Relaxed structures from a DFT study of the reaction SiH2(g) → SiH2* (addition to dangling bonds; the Si atom bridges the two sites) at the two atoms of one dimer (bare Ge and bare Ge) on otherwise H-covered Ge(001)-2×1

They can include metastable forms and reference structures, such as a clean host or a free molecule. Learned potentials proposed many of the starting structures, and made any amorphous part.

A slab (Ge112H48Si), relaxed in r2SCAN+rVV10 with the first 64 atoms held:
161
Lattice="16.001 0 0 0 16.001 0 0 0 27.5" pbc="T T F"
H 2 0.829 6
H 6 0.829 6
H 10.001 0.829 6
H 14.001 0.829 6
H 2 3.171 6
H 6 3.171 6
H 10.001 3.171 6
H 14.001 3.171 6
H 2 4.829 6
H 6 4.829 6
H 10.001 4.829 6
H 14.001 4.829 6
H 2 7.171 6
H 6 7.171 6
H 10.001 7.171 6
H 14.001 7.171 6
H 2 8.83 6
H 6 8.83 6
H 10.001 8.83 6
H 14.001 8.83 6
H 2 11.172 6
H 6 11.172 6
H 10.001 11.172 6
H 14.001 11.172 6
H 2 12.83 6
H 6 12.83 6
H 10.001 12.83 6
H 14.001 12.83 6
H 2 15.172 6
H 6 15.172 6
H 10.001 15.172 6
H 14.001 15.172 6
Ge 2 2 7
Ge 6 2 7
Ge 10.001 2 7
Ge 14.001 2 7
Ge 2 6 7
Ge 6 6 7
Ge 10.001 6 7
Ge 14.001 6 7
Ge 2 10.001 7
Ge 6 10.001 7
Ge 10.001 10.001 7
Ge 14.001 10.001 7
Ge 2 14.001 7
Ge 6 14.001 7
Ge 10.001 14.001 7
Ge 14.001 14.001 7
Ge 0 2 8.414
Ge 4 2 8.414
Ge 8.001 2 8.414
Ge 12.001 2 8.414
Ge 0 6 8.414
Ge 4 6 8.414
Ge 8.001 6 8.414
Ge 12.001 6 8.414
Ge 0 10.001 8.414
Ge 4 10.001 8.414
Ge 8.001 10.001 8.414
Ge 12.001 10.001 8.414
Ge 0 14.001 8.414
Ge 4 14.001 8.414
Ge 8.001 14.001 8.414
Ge 12.001 14.001 8.414
Ge 7.972 0 9.821
Ge 12.043 -0.001 9.816
Ge 15.976 0 9.819
Ge 4.008 3.995 9.812
Ge 7.969 4.004 9.828
Ge 12.001 4.013 9.843
Ge 15.951 4.001 9.823
Ge 4.026 7.999 9.823
Ge 7.968 8 9.821
Ge 12.034 7.993 9.83
Ge 15.964 8 9.821
Ge 4.045 11.998 9.826
Ge 7.981 11.999 9.826
Ge 12.052 12.006 9.811
Ge 15.983 12.002 9.818
Ge 4.034 15.999 9.822
Ge 10.012 0.011 11.134
Ge 1.983 3.995 11.147
Ge 1.995 7.999 11.148
Ge 2.013 11.997 11.149
Ge 10.027 12.026 11.133
Ge 2.004 15.997 11.148
Ge 9.968 4.061 11.212
Ge 9.992 8.028 11.157
Ge 14.011 0.003 11.312
Ge 5.978 3.962 11.289
Ge 13.982 4.011 11.326
Ge 5.999 7.99 11.316
Ge 14.005 8.001 11.328
Ge 6.017 11.98 11.332
Ge 14.018 12.007 11.308
Ge 6.003 15.983 11.319
Ge 1.998 1.996 12.511
Ge 10.014 2.006 12.498
Ge 1.973 5.996 12.506
Ge 2.015 9.997 12.513
Ge 10.083 10.034 12.49
Ge 2.01 13.996 12.511
Ge 10.022 14.018 12.503
Ge 9.997 6.093 12.619
Ge 5.936 5.957 12.73
Ge 5.995 1.98 12.777
Ge 14.003 2 12.772
Ge 13.96 6.003 12.801
Ge 6.016 9.971 12.805
Ge 14.007 10.017 12.766
Ge 6.013 13.985 12.789
Ge 14.013 14.006 12.768
Ge 8.129 1.938 14.039
Ge 8.196 10.022 14.019
Ge 0.115 1.995 14.069
Ge 3.88 1.993 14.071
Ge 11.893 2.009 14.063
Ge 7.993 5.891 14.117
Ge 0.09 5.994 14.065
Ge 3.852 5.991 14.067
Ge 11.933 9.918 14.092
Ge 0.118 10.005 14.051
Ge 3.888 9.989 14.091
Ge 0.125 13.997 14.065
Ge 3.891 13.994 14.074
Ge 8.143 13.983 14.065
Ge 11.904 14.006 14.06
Ge 11.878 6.127 14.175
Ge 11.27 0.003 15.325
Ge 8.791 3.897 15.314
Ge 0.739 3.998 15.329
Ge 3.235 3.991 15.331
Ge 11.284 4.025 15.312
Ge 0.716 8 15.316
Ge 3.206 7.989 15.333
Ge 0.753 11.995 15.326
Ge 3.248 11.998 15.338
Ge 8.827 11.998 15.318
Ge 11.323 11.978 15.292
Ge 0.753 15.996 15.329
Ge 3.248 15.994 15.333
Ge 8.775 15.972 15.33
Ge 9.183 8.251 15.412
Ge 11.652 8.069 15.776
H 6.047 7.788 15.944
Si 7.35 7.116 16.166
H 11.831 12.016 16.745
H 3.784 0 16.775
H 11.802 0.007 16.768
H 8.247 3.883 16.752
H 0.207 3.993 16.772
H 3.777 4.005 16.772
H 11.756 3.964 16.776
H 0.182 8.007 16.759
H 3.712 7.97 16.786
H 0.214 11.993 16.767
H 3.781 12.002 16.782
H 8.268 11.971 16.752
H 0.217 15.993 16.771
H 8.229 15.994 16.768
H 7.287 6.135 17.274

A slab (Ge112H48Si), relaxed in r2SCAN+rVV10 with the first 64 atoms held:
161
Lattice="16.001 0 0 0 16.001 0 0 0 27.5" pbc="T T F"
H 2 0.829 6
H 6 0.829 6
H 10.001 0.829 6
H 14.001 0.829 6
H 2 3.171 6
H 6 3.171 6
H 10.001 3.171 6
H 14.001 3.171 6
H 2 4.829 6
H 6 4.829 6
H 10.001 4.829 6
H 14.001 4.829 6
H 2 7.171 6
H 6 7.171 6
H 10.001 7.171 6
H 14.001 7.171 6
H 2 8.83 6
H 6 8.83 6
H 10.001 8.83 6
H 14.001 8.83 6
H 2 11.172 6
H 6 11.172 6
H 10.001 11.172 6
H 14.001 11.172 6
H 2 12.83 6
H 6 12.83 6
H 10.001 12.83 6
H 14.001 12.83 6
H 2 15.172 6
H 6 15.172 6
H 10.001 15.172 6
H 14.001 15.172 6
Ge 2 2 7
Ge 6 2 7
Ge 10.001 2 7
Ge 14.001 2 7
Ge 2 6 7
Ge 6 6 7
Ge 10.001 6 7
Ge 14.001 6 7
Ge 2 10.001 7
Ge 6 10.001 7
Ge 10.001 10.001 7
Ge 14.001 10.001 7
Ge 2 14.001 7
Ge 6 14.001 7
Ge 10.001 14.001 7
Ge 14.001 14.001 7
Ge 0 2 8.414
Ge 4 2 8.414
Ge 8.001 2 8.414
Ge 12.001 2 8.414
Ge 0 6 8.414
Ge 4 6 8.414
Ge 8.001 6 8.414
Ge 12.001 6 8.414
Ge 0 10.001 8.414
Ge 4 10.001 8.414
Ge 8.001 10.001 8.414
Ge 12.001 10.001 8.414
Ge 0 14.001 8.414
Ge 4 14.001 8.414
Ge 8.001 14.001 8.414
Ge 12.001 14.001 8.414
Ge 7.972 0 9.821
Ge 12.043 -0.001 9.816
Ge 15.976 0 9.819
Ge 4.008 3.995 9.812
Ge 7.969 4.004 9.828
Ge 12.001 4.013 9.843
Ge 15.951 4.002 9.822
Ge 4.026 7.999 9.822
Ge 7.968 8 9.821
Ge 12.034 7.993 9.83
Ge 15.964 8 9.821
Ge 4.045 11.998 9.826
Ge 7.981 11.999 9.826
Ge 12.052 12.006 9.811
Ge 15.983 12.002 9.818
Ge 4.034 15.999 9.822
Ge 10.012 0.011 11.134
Ge 1.983 3.995 11.147
Ge 1.995 7.999 11.147
Ge 2.013 11.997 11.149
Ge 10.027 12.026 11.133
Ge 2.004 15.997 11.148
Ge 9.968 4.061 11.213
Ge 9.992 8.028 11.157
Ge 14.011 0.003 11.312
Ge 5.978 3.963 11.29
Ge 13.982 4.011 11.326
Ge 5.999 7.99 11.316
Ge 14.005 8.001 11.328
Ge 6.017 11.98 11.333
Ge 14.017 12.007 11.308
Ge 6.003 15.983 11.319
Ge 1.998 1.996 12.511
Ge 10.014 2.006 12.498
Ge 1.973 5.996 12.506
Ge 2.016 9.997 12.513
Ge 10.083 10.034 12.489
Ge 2.01 13.997 12.511
Ge 10.021 14.018 12.503
Ge 9.997 6.092 12.619
Ge 5.936 5.957 12.729
Ge 5.995 1.98 12.777
Ge 14.003 2 12.772
Ge 13.96 6.003 12.801
Ge 6.016 9.971 12.805
Ge 14.007 10.017 12.766
Ge 6.013 13.985 12.789
Ge 14.013 14.006 12.768
Ge 8.129 1.938 14.04
Ge 8.196 10.021 14.019
Ge 0.115 1.995 14.069
Ge 3.88 1.993 14.071
Ge 11.893 2.009 14.063
Ge 7.992 5.892 14.119
Ge 0.09 5.995 14.065
Ge 3.851 5.992 14.066
Ge 11.933 9.918 14.092
Ge 0.118 10.005 14.051
Ge 3.888 9.989 14.091
Ge 0.125 13.997 14.065
Ge 3.891 13.994 14.074
Ge 8.143 13.982 14.065
Ge 11.904 14.006 14.06
Ge 11.878 6.127 14.175
Ge 11.27 0.003 15.325
Ge 8.792 3.897 15.314
Ge 0.739 3.998 15.329
Ge 3.235 3.992 15.331
Ge 11.284 4.025 15.312
Ge 0.716 8 15.316
Ge 3.206 7.989 15.333
Ge 0.753 11.995 15.326
Ge 3.248 11.998 15.338
Ge 8.827 11.998 15.318
Ge 11.323 11.977 15.292
Ge 0.753 15.996 15.329
Ge 3.248 15.995 15.333
Ge 8.775 15.971 15.33
Ge 9.184 8.25 15.412
Ge 11.652 8.067 15.775
H 6.046 7.785 15.941
Si 7.351 7.116 16.168
H 11.831 12.016 16.745
H 3.784 0 16.775
H 11.802 0.006 16.768
H 8.248 3.882 16.752
H 0.207 3.993 16.773
H 3.777 4.006 16.771
H 11.756 3.965 16.776
H 0.182 8.007 16.758
H 3.712 7.97 16.787
H 0.214 11.993 16.767
H 3.781 12.002 16.781
H 8.268 11.97 16.752
H 0.218 15.993 16.771
H 8.229 15.994 16.768
H 7.284 6.132 17.273
